Relaxed structures from a DFT study of gaseous InMe2Et; name: ethyldimethylindium

They can include metastable forms and fragments. An ion may have rearranged or come apart. Learned potentials proposed many of the starting structures.

The neutral form of InMe2Et (4 C, 11 H and 1 In atoms, singlet), relaxed in ωB97X-D3(BJ):
16
pbc="F F F"
In -0.48 0.196 0.409
C -1.57 0.209 2.266
H -2.533 -0.312 2.136
H -1.02 -0.292 3.076
H -1.799 1.24 2.58
C -1.166 1.409 -1.234
H -1.378 2.439 -0.905
H -2.107 0.998 -1.638
H -0.432 1.446 -2.053
C 1.926 -0.894 -1.237
C 1.278 -1.028 0.145
H 2.242 0.143 -1.44
H 2.82 -1.533 -1.348
H 1.227 -1.173 -2.043
H 1.997 -0.77 0.942
H 0.994 -2.077 0.343

The cation of InMe2Et (4 C, 11 H and 1 In atoms, charge +1, doublet), relaxed in ωB97X-D3(BJ):
16
pbc="F F F"
In 0.132 -1.023 0.439
C 2.169 -1.221 0.012
H 2.286 -1.642 -0.998
H 2.646 -1.889 0.743
H 2.648 -0.232 0.049
C -1.79 -1.205 1.241
H -2.158 -0.213 1.541
H -1.775 -1.871 2.115
H -2.462 -1.623 0.476
C -0.107 1.999 -0.381
C -0.384 0.813 -1.24
H -0.291 2.914 -0.982
H 0.943 2.061 -0.052
H -0.781 2.07 0.489
H 0.35 0.526 -2.004
H -1.425 0.536 -1.448

The anion of InMe2Et (4 C, 11 H and 1 In atoms, charge -1, doublet), relaxed in ωB97X-D3(BJ):
16
pbc="F F F"
In 0.925 -0.421 0.795
C -0.902 -0.558 2.067
H -1.703 0.073 1.636
H -1.279 -1.594 2.126
H -0.71 -0.206 3.095
C 1.467 1.732 0.585
H 1.719 2.185 1.559
H 0.61 2.292 0.163
H 2.33 1.871 -0.09
C -0.809 -0.383 -1.798
C 0.377 -1.175 -1.234
H -1.133 -0.707 -2.81
H -1.693 -0.464 -1.139
H -0.573 0.695 -1.869
H 1.249 -1.091 -1.908
H 0.126 -2.25 -1.177
